Relaxed point defects in SiC (P63mc)

Each is one defect in a periodic cell, named by the atoms that it adds and removes. Nearby atoms may have rearranged, and its site needn't be the most stable one. Unless it was free, the lattice is the bulk crystal's, which may come from another functional.

B in place of one Si atom (BC72Si71, charge +1), loosely relaxed in r2SCAN:
144
Lattice="9.237 0 0 4.6185 7.9994 0 0 0 20.1366" pbc="T T T"
Si 4.608 2.66 0.007
Si 7.689 2.659 0
Si 10.763 2.657 -0.002
Si 6.148 5.326 0.007
Si 12.306 5.325 0.007
Si 13.846 7.993 0
C 3.075 0 1.881
C 6.159 0 1.881
C 9.235 -0.001 1.885
C 4.616 2.665 1.889
C 7.696 2.665 1.885
C 10.774 2.665 1.885
C 6.156 5.332 1.89
C 9.235 5.329 1.882
C 12.314 5.332 1.889
Si 3.08 1.779 2.516
Si 6.161 1.78 2.516
Si 9.239 1.779 2.516
Si 4.621 4.445 2.519
Si 7.7 4.445 2.516
Si 10.778 4.445 2.515
Si 6.16 7.113 2.516
Si 9.239 7.112 2.509
Si 12.319 7.112 2.516
C 3.087 1.783 4.403
C 6.166 1.784 4.403
C 9.245 1.784 4.402
C 4.627 4.451 4.405
C 7.706 4.45 4.403
C 10.784 4.45 4.403
C 6.166 7.117 4.403
C 9.245 7.117 4.399
C 12.324 7.117 4.404
Si 1.551 0.898 5.034
Si 4.63 0.897 5.035
Si 7.709 0.898 5.034
Si 3.09 3.564 5.034
Si 6.17 3.564 5.035
Si 9.249 3.564 5.035
Si 4.631 6.231 5.035
Si 7.71 6.231 5.034
Si 10.788 6.231 5.034
C 1.557 0.902 6.929
C 4.636 0.901 6.932
C 7.715 0.902 6.929
C 3.096 3.569 6.93
C 6.176 3.568 6.93
C 9.255 3.569 6.93
C 4.636 6.236 6.931
C 7.716 6.236 6.932
C 10.793 6.236 6.932
Si 3.095 1.789 7.553
Si 6.175 1.789 7.553
Si 9.253 1.789 7.551
Si 4.635 4.456 7.551
Si 7.715 4.456 7.553
Si 10.792 4.455 7.554
Si 6.175 7.124 7.553
Si 9.254 7.122 7.561
Si 12.332 7.123 7.553
C 3.091 1.786 9.445
C 6.171 1.786 9.446
C 9.249 1.786 9.442
C 4.631 4.453 9.442
C 7.711 4.452 9.445
C 10.788 4.452 9.446
C 6.171 7.12 9.445
C 12.329 7.12 9.445
C 9.249 7.118 9.461
Si 0.013 0.01 10.07
Si 3.086 0.011 10.08
Si 6.176 0.011 10.079
Si 1.549 2.672 10.07
Si 4.63 2.674 10.066
Si 7.712 2.674 10.071
Si 3.091 5.34 10.066
Si 6.17 5.341 10.067
Si 9.249 5.334 10.081
C 0.004 0.001 11.958
C 3.074 0.006 11.978
C 6.169 0.006 11.977
C 1.543 2.667 11.957
C 4.622 2.668 11.956
C 7.7 2.668 11.959
C 3.082 5.334 11.957
C 6.162 5.335 11.957
C 9.241 5.323 11.98
Si 1.525 0.905 12.62
Si 4.623 0.894 12.59
Si 7.726 0.905 12.619
Si 9.245 3.532 12.62
Si 3.082 3.556 12.578
Si 6.163 3.558 12.581
Si 4.623 6.224 12.581
Si 7.701 6.222 12.592
Si 10.783 6.222 12.591
C 1.423 0.936 14.512
C 4.607 0.882 14.475
C 7.767 0.925 14.507
C 9.221 3.424 14.513
C 3.067 3.547 14.464
C 6.144 3.549 14.466
C 4.609 6.212 14.467
C 7.686 6.212 14.477
C 10.766 6.211 14.475
Si 3.045 1.782 15.111
Si 6.19 1.785 15.114
B 9.274 1.806 15.137
Si 4.616 4.443 15.11
Si 7.708 4.414 15.113
Si 10.761 4.413 15.111
Si 6.138 7.134 15.112
Si 9.231 7.106 15.109
Si 12.336 7.132 15.113
C 9.223 1.77 16.859
C 3.059 1.766 16.992
C 6.139 1.769 16.996
C 4.597 4.428 16.996
C 7.673 4.432 16.997
C 10.759 4.429 16.992
C 6.136 7.091 16.997
C 9.218 7.096 16.997
C 12.301 7.094 16.996
Si 1.494 0.877 17.594
Si 4.597 0.871 17.627
Si 7.695 0.883 17.595
Si 3.054 3.538 17.631
Si 6.136 3.541 17.632
Si 9.208 3.517 17.594
Si 4.598 6.205 17.632
Si 7.674 6.206 17.626
Si 10.754 6.207 17.627
C 1.52 0.885 19.488
C 4.607 0.883 19.505
C 7.695 0.886 19.488
C 3.067 3.547 19.51
C 6.145 3.548 19.511
C 9.225 3.539 19.489
C 4.607 6.212 19.511
C 7.685 6.213 19.506
C 10.766 6.213 19.506
Si 9.226 5.321 20.132
Si 7.683 7.993 20.132
Si 10.77 7.994 20.132

B in place of one Si atom (BC72Si71, atomic moments summing to 0.6 μB), loosely relaxed in r2SCAN:
144
Lattice="9.237 0 0 4.6185 7.9994 0 0 0 20.1366" pbc="T T T"
Si 4.615 2.661 0
Si 3.076 5.327 0
Si 6.154 5.327 0
C 3.078 0 1.88
C 6.162 -0.001 1.88
C 1.54 2.664 1.884
C 4.62 2.665 1.888
C 7.699 2.664 1.884
C 3.08 5.331 1.888
C 6.159 5.331 1.888
C 9.238 5.328 1.88
C 4.619 7.998 1.885
Si 3.083 1.779 2.512
Si 6.163 1.778 2.513
Si 9.242 1.778 2.513
Si 4.623 4.445 2.516
Si 7.703 4.444 2.512
Si 10.781 4.444 2.513
Si 6.162 7.112 2.512
Si 9.242 7.111 2.506
Si 12.321 7.112 2.514
C 3.088 1.782 4.402
C 6.167 1.782 4.402
C 9.246 1.782 4.402
C 4.628 4.449 4.404
C 7.707 4.449 4.402
C 10.785 4.448 4.402
C 6.167 7.115 4.402
C 9.246 7.115 4.398
C 12.325 7.115 4.403
Si 1.551 0.896 5.035
Si 4.63 0.895 5.035
Si 7.71 0.896 5.035
Si 3.091 3.562 5.035
Si 6.171 3.562 5.036
Si 9.249 3.562 5.035
Si 4.631 6.229 5.036
Si 7.71 6.229 5.035
Si 10.788 6.229 5.035
C 1.556 0.9 6.93
C 4.635 0.898 6.932
C 7.714 0.9 6.93
C 3.095 3.566 6.931
C 6.176 3.566 6.931
C 9.254 3.566 6.93
C 4.635 6.233 6.931
C 7.716 6.233 6.932
C 10.792 6.233 6.932
Si 3.093 1.785 7.557
Si 6.173 1.785 7.557
Si 9.251 1.786 7.556
Si 4.633 4.452 7.555
Si 7.713 4.453 7.557
Si 10.79 4.452 7.557
Si 6.173 7.12 7.557
Si 9.251 7.119 7.565
Si 12.33 7.12 7.557
C 3.09 1.784 9.446
C 6.172 1.784 9.446
C 9.249 1.784 9.443
C 7.711 4.45 9.446
C 4.631 4.451 9.443
C 10.788 4.45 9.446
C 6.17 7.118 9.446
C 12.329 7.118 9.446
C 9.249 7.117 9.461
Si 0.01 0.006 10.076
Si 3.084 0.007 10.084
Si 6.173 0.007 10.084
Si 1.547 2.67 10.075
Si 4.629 2.67 10.069
Si 7.71 2.67 10.076
Si 3.089 5.338 10.07
Si 6.169 5.337 10.071
Si 9.247 5.331 10.085
C 0.006 0 11.96
C 3.076 0.006 11.978
C 6.171 0.005 11.978
C 1.545 2.667 11.959
C 4.624 2.668 11.957
C 7.703 2.667 11.96
C 3.085 5.333 11.957
C 6.164 5.334 11.957
C 9.243 5.323 11.979
Si 1.524 0.902 12.623
Si 4.622 0.89 12.592
Si 7.724 0.901 12.622
Si 9.243 3.53 12.624
Si 3.081 3.553 12.581
Si 6.163 3.554 12.583
Si 4.623 6.222 12.583
Si 7.701 6.22 12.594
Si 10.782 6.22 12.593
C 1.434 0.936 14.513
C 4.614 0.884 14.476
C 7.778 0.93 14.509
C 9.23 3.431 14.514
C 3.075 3.548 14.466
C 6.151 3.551 14.467
C 4.615 6.213 14.467
C 7.692 6.214 14.477
C 10.774 6.213 14.476
Si 3.043 1.778 15.107
Si 6.193 1.781 15.109
B 9.26 1.792 15.124
Si 4.618 4.441 15.106
Si 7.712 4.411 15.108
Si 10.761 4.409 15.107
Si 6.14 7.134 15.107
Si 9.235 7.105 15.106
Si 12.337 7.133 15.108
C 9.23 1.769 16.865
C 3.067 1.768 16.993
C 6.147 1.769 16.995
C 4.605 4.431 16.995
C 7.682 4.433 16.996
C 10.767 4.431 16.993
C 6.145 7.095 16.996
C 9.226 7.098 16.996
C 12.308 7.096 16.995
Si 1.503 0.885 17.587
Si 4.607 0.876 17.619
Si 7.708 0.888 17.587
Si 3.065 3.542 17.623
Si 6.147 3.543 17.623
Si 9.221 3.517 17.587
Si 4.608 6.21 17.623
Si 7.684 6.209 17.619
Si 10.766 6.209 17.619
C 1.526 0.885 19.489
C 4.613 0.883 19.505
C 7.699 0.886 19.488
C 3.073 3.548 19.508
C 6.152 3.548 19.509
C 9.231 3.54 19.489
C 4.612 6.213 19.509
C 7.69 6.213 19.505
C 10.772 6.213 19.504
Si 7.696 2.66 20.129
Si 10.769 2.659 20.129
Si 9.233 5.322 20.125
Si 7.689 7.995 20.125
Si 10.777 7.996 20.125
Si 13.852 7.995 20.13

B in place of one Si atom (BC72Si71, charge -1), loosely relaxed in r2SCAN:
144
Lattice="9.237 0 0 4.6185 7.9994 0 0 0 20.1366" pbc="T T T"
Si 1.537 2.664 0.01
Si 4.616 2.663 0.011
Si 7.695 2.664 0.009
Si 6.156 5.331 0.012
Si 9.234 5.33 0.01
Si 12.313 5.331 0.012
Si 4.616 7.996 0.009
Si 7.695 7.997 0.009
Si 10.774 7.997 0.009
C 0 0 1.893
C 3.079 0.001 1.894
C 6.159 0 1.894
C 1.541 2.667 1.893
C 4.619 2.665 1.898
C 7.698 2.667 1.893
C 3.079 5.334 1.898
C 6.16 5.334 1.899
C 9.238 5.333 1.895
Si 3.08 1.779 2.535
Si 6.165 1.779 2.535
Si 9.24 1.78 2.529
Si 4.622 4.447 2.531
Si 7.704 4.444 2.535
Si 10.778 4.445 2.535
Si 6.161 7.117 2.535
Si 9.241 7.114 2.527
Si 12.32 7.117 2.536
C 3.08 1.781 4.417
C 6.169 1.781 4.417
C 9.243 1.783 4.396
C 4.626 4.45 4.41
C 7.709 4.446 4.417
C 10.779 4.446 4.417
C 6.163 7.122 4.417
C 9.243 7.116 4.405
C 12.323 7.122 4.418
Si 4.627 0.896 5.048
Si 3.088 3.563 5.05
Si 4.628 6.231 5.05
Si 7.706 6.229 5.049
Si 10.785 6.229 5.048
Si 1.526 0.911 5.084
Si 7.729 0.91 5.084
Si 9.247 3.536 5.084
Si 6.169 3.562 5.05
C 4.631 0.9 6.934
C 3.095 3.568 6.935
C 6.169 3.567 6.935
C 4.631 6.231 6.935
C 7.709 6.232 6.935
C 10.79 6.232 6.934
C 1.456 0.96 6.974
C 7.804 0.954 6.974
C 9.253 3.454 6.973
Si 3.051 1.784 7.551
Si 6.205 1.782 7.551
B 9.246 1.783 7.566
Si 7.731 4.42 7.55
Si 10.765 4.421 7.551
Si 4.629 4.454 7.555
Si 9.246 7.118 7.551
Si 6.152 7.155 7.55
Si 12.341 7.154 7.551
C 9.245 1.784 9.321
C 3.087 1.783 9.441
C 6.165 1.783 9.442
C 4.626 4.451 9.443
C 7.705 4.45 9.441
C 10.784 4.451 9.441
C 6.166 7.117 9.441
C 9.244 7.116 9.443
C 12.322 7.116 9.442
Si 9.241 0.034 10.023
Si 7.728 2.655 10.023
Si 10.756 2.655 10.022
Si 3.081 0.005 10.058
Si 6.164 0.004 10.059
Si 4.623 2.668 10.055
Si 3.081 5.338 10.055
Si 6.166 5.338 10.055
Si 9.241 5.333 10.058
C 9.238 0.008 11.939
C 7.705 2.663 11.938
C 10.772 2.663 11.938
C 3.08 0 11.955
C 6.159 0 11.956
C 4.62 2.666 11.952
C 3.08 5.334 11.953
C 6.16 5.334 11.952
C 9.238 5.333 11.956
Si 1.534 0.889 12.568
Si 4.616 0.887 12.574
Si 7.699 0.888 12.568
Si 9.235 3.549 12.567
Si 3.073 3.55 12.564
Si 6.161 3.55 12.564
Si 4.617 6.225 12.564
Si 7.695 6.22 12.574
Si 10.775 6.219 12.574
C 1.535 0.884 14.467
C 4.614 0.884 14.469
C 7.693 0.885 14.467
C 3.072 3.549 14.463
C 6.155 3.549 14.463
C 9.232 3.55 14.466
C 4.614 6.219 14.464
C 7.693 6.217 14.469
C 10.772 6.217 14.469
Si 3.071 1.771 15.097
Si 6.151 1.771 15.097
Si 9.23 1.771 15.097
Si 4.611 4.437 15.091
Si 7.69 4.436 15.096
Si 10.769 4.436 15.097
Si 6.15 7.104 15.097
Si 9.23 7.104 15.099
Si 12.309 7.104 15.097
C 3.068 1.768 16.996
C 6.148 1.767 16.996
C 9.226 1.767 16.996
C 4.608 4.434 16.993
C 7.687 4.434 16.996
C 10.766 4.433 16.996
C 6.147 7.101 16.996
C 9.226 7.1 16.997
C 12.305 7.1 16.996
Si 1.531 0.881 17.624
Si 4.61 0.881 17.623
Si 7.69 0.881 17.623
Si 3.071 3.548 17.623
Si 6.15 3.548 17.623
Si 9.229 3.547 17.623
Si 4.611 6.214 17.623
Si 7.689 6.214 17.624
Si 10.769 6.214 17.624
C 1.534 0.884 19.512
C 4.613 0.884 19.513
C 7.692 0.884 19.512
C 9.232 3.55 19.512
C 3.074 3.55 19.513
C 6.152 3.551 19.513
C 4.614 6.216 19.513
C 7.692 6.216 19.513
C 10.771 6.216 19.513

Rh in place of one Si atom (C72RhSi71, charge -1, atomic moments summing to 1.2 μB), relaxed in r2SCAN:
144
Lattice="9.237 0 0 4.6185 7.9994 0 0 0 20.1366" pbc="T T T"
Si 6.164 0.002 0.009
Si 6.152 5.327 0.006
Si 9.235 5.33 0.005
Si 7.694 7.996 0.005
C 1.639 2.73 1.808
C 7.596 2.769 1.838
C 4.652 7.853 1.84
C 6.169 0.005 1.898
C 4.618 2.67 1.882
C 3.081 5.33 1.883
C 6.16 5.333 1.891
C 9.235 5.343 1.891
C 7.703 7.992 1.892
Si 3.081 1.768 2.513
Si 6.163 1.788 2.522
Rh 9.244 1.785 2.51
Si 4.628 4.452 2.512
Si 7.694 4.458 2.518
Si 10.77 4.454 2.513
Si 6.164 7.1 2.518
Si 9.247 7.117 2.516
Si 12.331 7.107 2.521
C 3.074 1.775 4.406
C 6.159 1.779 4.413
C 4.619 4.446 4.405
C 10.771 4.444 4.407
C 7.699 4.453 4.413
C 6.165 7.109 4.413
C 9.241 7.115 4.409
C 12.316 7.112 4.414
C 9.225 1.773 4.586
Si 4.621 0.898 5.034
Si 3.079 3.557 5.029
Si 6.166 3.561 5.033
Si 9.232 3.557 5.049
Si 4.626 6.229 5.034
Si 7.701 6.226 5.039
Si 10.783 6.223 5.034
Si 1.536 0.886 5.051
Si 7.697 0.89 5.063
C 4.628 0.899 6.935
C 3.087 3.564 6.932
C 6.169 3.565 6.935
C 4.629 6.232 6.936
C 7.708 6.232 6.938
C 10.786 6.23 6.935
C 1.562 0.891 6.958
C 7.692 0.89 6.963
C 9.247 3.58 6.958
Si 9.244 1.785 7.546
Si 3.088 1.783 7.559
Si 6.161 1.784 7.562
Si 4.625 4.451 7.552
Si 7.706 4.454 7.561
Si 10.783 4.453 7.56
Si 6.168 7.117 7.56
Si 9.244 7.118 7.554
Si 12.32 7.115 7.562
C 9.242 1.783 9.446
C 4.624 4.449 9.446
C 9.243 7.117 9.446
C 3.087 1.785 9.451
C 6.16 1.786 9.452
C 7.7 4.451 9.452
C 10.785 4.451 9.452
C 6.164 7.114 9.451
C 12.322 7.113 9.452
Si 0.003 0.004 10.069
Si 3.082 0.004 10.069
Si 6.161 0.004 10.07
Si 1.542 2.669 10.069
Si 4.621 2.671 10.074
Si 7.701 2.669 10.069
Si 3.083 5.335 10.073
Si 6.159 5.336 10.073
Si 9.24 5.336 10.07
C 0 0.001 11.958
C 3.08 0 11.958
C 6.158 0.001 11.959
C 1.539 2.667 11.958
C 4.618 2.667 11.961
C 7.698 2.666 11.958
C 3.079 5.332 11.96
C 6.158 5.332 11.96
C 9.237 5.333 11.959
Si 1.536 0.887 12.582
Si 4.616 0.886 12.584
Si 7.695 0.887 12.583
Si 3.075 3.552 12.583
Si 6.156 3.552 12.583
Si 9.234 3.552 12.583
Si 4.615 6.221 12.581
Si 7.695 6.22 12.583
Si 10.774 6.22 12.583
C 1.535 0.884 14.467
C 4.614 0.883 14.469
C 7.693 0.884 14.468
C 3.072 3.549 14.466
C 6.155 3.549 14.465
C 9.232 3.55 14.469
C 4.613 6.219 14.464
C 7.693 6.217 14.467
C 10.771 6.218 14.468
Si 3.072 1.769 15.101
Si 6.151 1.769 15.103
Si 9.23 1.77 15.104
Si 4.611 4.437 15.091
Si 7.69 4.437 15.101
Si 10.769 4.438 15.101
Si 6.151 7.102 15.101
Si 9.229 7.102 15.105
Si 12.308 7.104 15.102
C 3.07 1.765 16.988
C 6.148 1.765 16.99
C 9.228 1.767 16.992
C 4.609 4.434 16.968
C 7.686 4.435 16.988
C 10.767 4.436 16.988
C 6.148 7.099 16.987
C 9.226 7.1 16.995
C 12.305 7.101 16.99
Si 1.535 0.878 17.62
Si 4.612 0.881 17.626
Si 7.691 0.881 17.627
Si 3.079 3.55 17.607
Si 6.145 3.55 17.611
Si 9.229 3.551 17.619
Si 4.611 6.207 17.612
Si 7.688 6.213 17.626
Si 10.77 6.215 17.626
C 1.54 0.881 19.496
C 4.616 0.882 19.511
C 7.698 0.886 19.507
C 3.085 3.555 19.477
C 6.143 3.554 19.482
C 9.233 3.557 19.495
C 4.614 6.205 19.482
C 7.691 6.216 19.509
C 10.772 6.219 19.51
Si 1.542 2.667 20.107
Si 4.617 2.668 20.127
Si 7.695 2.675 20.129
Si 3.081 5.327 20.13
Si 4.625 7.988 20.134

Rh in place of one Si atom (C72RhSi71, charge +1), relaxed in r2SCAN:
144
Lattice="9.237 0 0 4.6185 7.9994 0 0 0 20.1366" pbc="T T T"
C 1.629 2.717 1.849
C 4.621 2.672 1.879
C 7.615 2.705 1.851
C 3.085 5.332 1.879
C 6.153 5.33 1.881
C 9.232 5.331 1.888
C 4.612 7.911 1.851
C 7.695 7.994 1.888
C 10.765 7.991 1.887
Si 3.112 1.754 2.535
Si 6.136 1.752 2.533
Rh 9.252 1.789 2.513
Si 4.623 4.449 2.521
Si 7.692 4.474 2.526
Si 10.775 4.484 2.534
Si 6.18 7.093 2.524
Si 9.234 7.108 2.52
Si 12.285 7.104 2.531
C 3.088 1.779 4.41
C 6.159 1.779 4.41
C 4.621 4.447 4.403
C 7.7 4.45 4.406
C 10.781 4.453 4.41
C 6.162 7.112 4.405
C 9.24 7.114 4.407
C 12.317 7.114 4.408
C 9.242 1.782 4.503
Si 3.086 3.562 5.045
Si 6.162 3.562 5.044
Si 4.624 6.226 5.044
Si 7.704 6.229 5.05
Si 1.575 0.877 5.061
Si 4.626 0.891 5.054
Si 7.677 0.879 5.063
Si 9.243 3.595 5.061
Si 10.78 6.231 5.053
C 1.551 0.896 6.945
C 4.629 0.898 6.937
C 7.706 0.897 6.946
C 3.088 3.565 6.931
C 6.168 3.565 6.931
C 9.246 3.568 6.945
C 4.628 6.231 6.931
C 7.707 6.231 6.935
C 10.786 6.232 6.937
Si 3.09 1.787 7.567
Si 6.162 1.788 7.568
Si 9.244 1.784 7.569
Si 4.625 4.451 7.562
Si 7.7 4.453 7.568
Si 10.788 4.453 7.568
Si 6.164 7.113 7.568
Si 9.244 7.117 7.568
Si 12.324 7.113 7.568
C 3.084 1.783 9.447
C 6.162 1.783 9.447
C 9.242 1.783 9.448
C 4.623 4.449 9.443
C 7.701 4.449 9.448
C 10.782 4.449 9.447
C 6.162 7.115 9.447
C 9.241 7.115 9.447
C 12.321 7.115 9.447
Si 0.002 0.002 10.074
Si 3.081 0.002 10.074
Si 6.16 0.002 10.074
Si 1.542 2.669 10.075
Si 4.62 2.67 10.075
Si 7.699 2.669 10.075
Si 3.082 5.335 10.075
Si 6.159 5.335 10.075
Si 9.239 5.336 10.074
C 3.078 -0.001 11.958
C 1.538 2.665 11.959
C 4.617 2.665 11.958
C 7.696 2.665 11.958
C 3.078 5.332 11.958
C 6.156 5.332 11.959
C 9.236 5.332 11.958
C 4.617 7.999 11.958
C 10.775 7.999 11.958
Si 1.535 0.885 12.581
Si 4.614 0.885 12.581
Si 7.693 0.885 12.58
Si 3.075 3.552 12.581
Si 6.154 3.551 12.58
Si 9.233 3.552 12.581
Si 4.614 6.219 12.58
Si 7.694 6.218 12.58
Si 10.772 6.219 12.581
C 1.533 0.883 14.468
C 4.611 0.882 14.468
C 7.69 0.882 14.468
C 3.071 3.548 14.468
C 6.151 3.548 14.467
C 9.23 3.549 14.468
C 4.611 6.216 14.467
C 7.691 6.216 14.468
C 10.769 6.215 14.468
Si 3.07 1.768 15.093
Si 6.148 1.768 15.093
Si 9.227 1.768 15.092
Si 4.609 4.436 15.089
Si 7.688 4.436 15.092
Si 10.766 4.436 15.093
Si 6.149 7.102 15.092
Si 9.227 7.102 15.095
Si 12.306 7.102 15.092
C 3.067 1.765 16.99
C 6.143 1.766 16.99
C 9.224 1.765 16.99
C 4.607 4.433 16.985
C 7.684 4.434 16.989
C 10.764 4.433 16.99
C 6.146 7.097 16.989
C 9.224 7.099 16.993
C 12.302 7.097 16.989
Si 1.531 0.878 17.6
Si 4.608 0.879 17.609
Si 7.685 0.878 17.599
Si 3.071 3.547 17.597
Si 6.147 3.547 17.599
Si 9.226 3.548 17.6
Si 4.609 6.212 17.599
Si 7.688 6.213 17.61
Si 10.766 6.212 17.609
C 1.532 0.881 19.499
C 4.61 0.881 19.506
C 7.686 0.88 19.495
C 9.229 3.549 19.499
C 3.08 3.554 19.491
C 6.143 3.554 19.495
C 4.612 6.206 19.496
C 7.69 6.214 19.507
C 10.767 6.214 19.506
Si 1.541 2.665 20.083
Si 4.614 2.66 20.119
Si 7.688 2.66 20.088
Si 6.154 5.33 20.125
Si 9.231 5.329 20.128
Si 12.309 5.33 20.12
Si 7.693 7.994 20.127
Si 10.768 7.993 20.127
Si 13.847 7.992 20.089

Rh in place of one Si atom (C72RhSi71, charge -3), loosely relaxed in r2SCAN:
144
Lattice="9.237 0 0 4.6185 7.9994 0 0 0 20.1366" pbc="T T T"
Si 0.019 0.001 0.03
Si 6.174 0.004 0.018
Si 7.714 2.68 0.017
Si 3.084 5.325 0.003
Si 6.155 5.325 0.022
Si 9.238 5.332 0.011
Si 7.698 7.996 0.013
C 1.64 2.745 1.78
C 7.6 2.806 1.837
C 6.186 0.014 1.906
C 4.619 2.67 1.885
C 3.078 5.332 1.89
C 6.167 5.335 1.904
C 9.239 5.36 1.888
C 4.675 7.832 1.857
C 7.711 7.993 1.893
Si 3.06 1.775 2.499
Si 6.184 1.809 2.517
Rh 9.245 1.788 2.503
Si 10.76 4.441 2.498
Si 4.633 4.458 2.509
Si 7.708 4.458 2.516
Si 6.165 7.107 2.524
Si 9.257 7.128 2.509
Si 12.356 7.111 2.524
C 3.073 1.779 4.401
C 6.162 1.785 4.414
C 4.622 4.449 4.405
C 10.772 4.446 4.401
C 7.703 4.462 4.416
C 6.175 7.104 4.421
C 9.247 7.121 4.409
C 12.319 7.109 4.42
C 9.219 1.757 4.609
Si 1.527 0.887 5.029
Si 4.623 0.907 5.023
Si 9.231 3.546 5.02
Si 3.079 3.562 5.018
Si 6.172 3.568 5.026
Si 4.631 6.233 5.029
Si 7.706 6.229 5.036
Si 10.788 6.224 5.026
Si 7.704 0.891 5.056
C 4.631 0.908 6.931
C 3.091 3.573 6.929
C 6.174 3.573 6.935
C 9.252 3.594 6.948
C 4.634 6.242 6.937
C 7.715 6.242 6.939
C 10.79 6.238 6.933
C 1.571 0.898 6.953
C 7.689 0.894 6.965
Si 9.248 1.793 7.525
Si 4.629 4.459 7.547
Si 9.25 7.127 7.549
Si 3.091 1.79 7.555
Si 6.163 1.789 7.559
Si 7.717 4.463 7.552
Si 10.783 4.461 7.553
Si 6.176 7.129 7.554
Si 12.321 7.122 7.559
C 3.092 1.793 9.449
C 9.247 1.79 9.436
C 4.628 4.455 9.442
C 7.706 4.457 9.447
C 10.791 4.455 9.448
C 6.169 7.12 9.448
C 9.249 7.123 9.444
C 6.164 1.793 9.45
C 12.327 7.116 9.451
Si 0.005 0.009 10.064
Si 3.087 0.01 10.063
Si 6.17 0.01 10.065
Si 1.547 2.674 10.061
Si 4.628 2.678 10.069
Si 7.703 2.674 10.063
Si 3.091 5.341 10.069
Si 6.161 5.339 10.069
Si 9.246 5.341 10.061
C 0.004 0.005 11.952
C 3.083 0.003 11.954
C 6.163 0.003 11.956
C 1.542 2.668 11.952
C 4.622 2.669 11.958
C 7.703 2.669 11.952
C 3.083 5.335 11.958
C 6.161 5.336 11.956
C 9.241 5.335 11.954
Si 1.539 0.888 12.58
Si 4.619 0.886 12.58
Si 7.702 0.891 12.575
Si 3.076 3.552 12.578
Si 6.164 3.555 12.572
Si 9.238 3.553 12.58
Si 4.622 6.226 12.573
Si 7.698 6.22 12.579
Si 10.776 6.22 12.58
C 1.538 0.882 14.466
C 4.618 0.88 14.465
C 7.696 0.882 14.464
C 3.076 3.547 14.461
C 6.158 3.547 14.458
C 9.236 3.548 14.466
C 4.616 6.218 14.458
C 7.696 6.215 14.465
C 10.775 6.216 14.465
Si 3.077 1.767 15.101
Si 6.153 1.766 15.104
Si 9.233 1.767 15.102
Si 4.614 4.434 15.09
Si 7.692 4.435 15.098
Si 10.774 4.436 15.099
Si 6.154 7.1 15.099
Si 9.233 7.1 15.105
Si 12.31 7.101 15.104
C 3.073 1.759 16.986
C 6.151 1.759 16.99
C 9.23 1.763 16.99
C 4.612 4.43 16.963
C 7.686 4.429 16.983
C 10.769 4.431 16.984
C 6.148 7.093 16.985
C 9.227 7.093 16.994
C 12.307 7.097 16.989
Si 1.536 0.872 17.628
Si 4.615 0.877 17.634
Si 7.695 0.877 17.641
Si 3.084 3.547 17.612
Si 6.144 3.544 17.62
Si 9.23 3.549 17.623
Si 4.611 6.202 17.623
Si 7.687 6.207 17.632
Si 10.775 6.21 17.634
C 1.547 0.88 19.493
C 4.622 0.88 19.513
C 7.708 0.888 19.514
C 6.148 3.549 19.484
C 3.089 3.553 19.471
C 9.237 3.565 19.485
C 4.616 6.207 19.489
C 7.692 6.214 19.51
C 10.778 6.22 19.512
Si 4.619 2.668 20.132
Si 10.776 2.668 20.114
